Relaxed crystal structures

Pb3YBiSe3 (Pm-3m), relaxed in r2SCAN+rVV10:
{"group": "Pm-3m", "cell": {"a": 6.183}, "sites": [["Y", "1a", 0, 0, 0], ["Pb", "3c", 0, 0.5, 0.5], ["Se", "3d", 0.5, 0, 0], ["Bi", "1b", 0.5, 0.5, 0.5]]}

Pb3InSe3Br (Pm-3m), relaxed in r2SCAN+rVV10:
{"group": "Pm-3m", "cell": {"a": 6.159}, "sites": [["In", "1a", 0, 0, 0], ["Pb", "3c", 0, 0.5, 0.5], ["Se", "3d", 0.5, 0, 0], ["Br", "1b", 0.5, 0.5, 0.5]]}

AgPb3Se3Br (Pm-3m), relaxed in r2SCAN+rVV10:
{"group": "Pm-3m", "cell": {"a": 6.065}, "sites": [["Ag", "1a", 0, 0, 0], ["Pb", "3c", 0, 0.5, 0.5], ["Se", "3d", 0.5, 0, 0], ["Br", "1b", 0.5, 0.5, 0.5]]}

TlPb2BiSe4 (P4/mmm), relaxed in r2SCAN+rVV10:
{"group": "P4/mmm", "cell": {"a": 6.093, "c": 6.115}, "sites": [["Tl", "1a", 0, 0, 0], ["Bi", "1c", 0.5, 0.5, 0], ["Pb", "2e", 0, 0.5, 0.5], ["Se", "2f", 0, 0.5, 0], ["Se", "1b", 0, 0, 0.5], ["Se", "1d", 0.5, 0.5, 0.5]]}

Pb4OSe3 (Pm-3m), relaxed in r2SCAN+rVV10:
{"group": "Pm-3m", "cell": {"a": 5.975}, "sites": [["Pb", "1a", 0, 0, 0], ["Pb", "3c", 0, 0.5, 0.5], ["Se", "3d", 0.5, 0, 0], ["O", "1b", 0.5, 0.5, 0.5]]}

SrPb3OSe3 (P4/mmm), relaxed in r2SCAN+rVV10:
{"group": "P4/mmm", "cell": {"a": 6.007, "c": 5.961}, "sites": [["Pb", "1a", 0, 0, 0], ["Sr", "1c", 0.5, 0.5, 0], ["Pb", "2e", 0, 0.5, 0.5], ["Se", "2f", 0, 0.5, 0], ["Se", "1b", 0, 0, 0.5], ["O", "1d", 0.5, 0.5, 0.5]]}

PbPtSe (P213), relaxed in r2SCAN+rVV10:
{"group": "P2_13", "cell": {"a": 6.4}, "sites": [["Pt", "4a", -0.0141, -0.0141, -0.0141], ["Pb", "4a", 0.6304, 0.6304, 0.6304], ["Se", "4a", 0.3767, 0.3767, 0.3767]]}

PbPdSe (P213), relaxed in r2SCAN:
{"group": "P2_13", "cell": {"a": 6.452}, "sites": [["Pd", "4a", -0.016, -0.016, -0.016], ["Pb", "4a", 0.6304, 0.6304, 0.6304], ["Se", "4a", 0.3734, 0.3734, 0.3734]]}

TlPb3Se3I (Pm-3m), relaxed in r2SCAN+rVV10:
{"group": "Pm-3m", "cell": {"a": 6.29}, "sites": [["Tl", "1a", 0, 0, 0], ["Pb", "3c", 0, 0.5, 0.5], ["Se", "3d", 0.5, 0, 0], ["I", "1b", 0.5, 0.5, 0.5]]}

CaPb3OSe3 (P4/mmm), relaxed in r2SCAN+rVV10:
{"group": "P4/mmm", "cell": {"a": 5.906, "c": 5.968}, "sites": [["Pb", "1a", 0, 0, 0], ["Ca", "1c", 0.5, 0.5, 0], ["Pb", "2e", 0, 0.5, 0.5], ["Se", "2f", 0, 0.5, 0], ["Se", "1b", 0, 0, 0.5], ["O", "1d", 0.5, 0.5, 0.5]]}
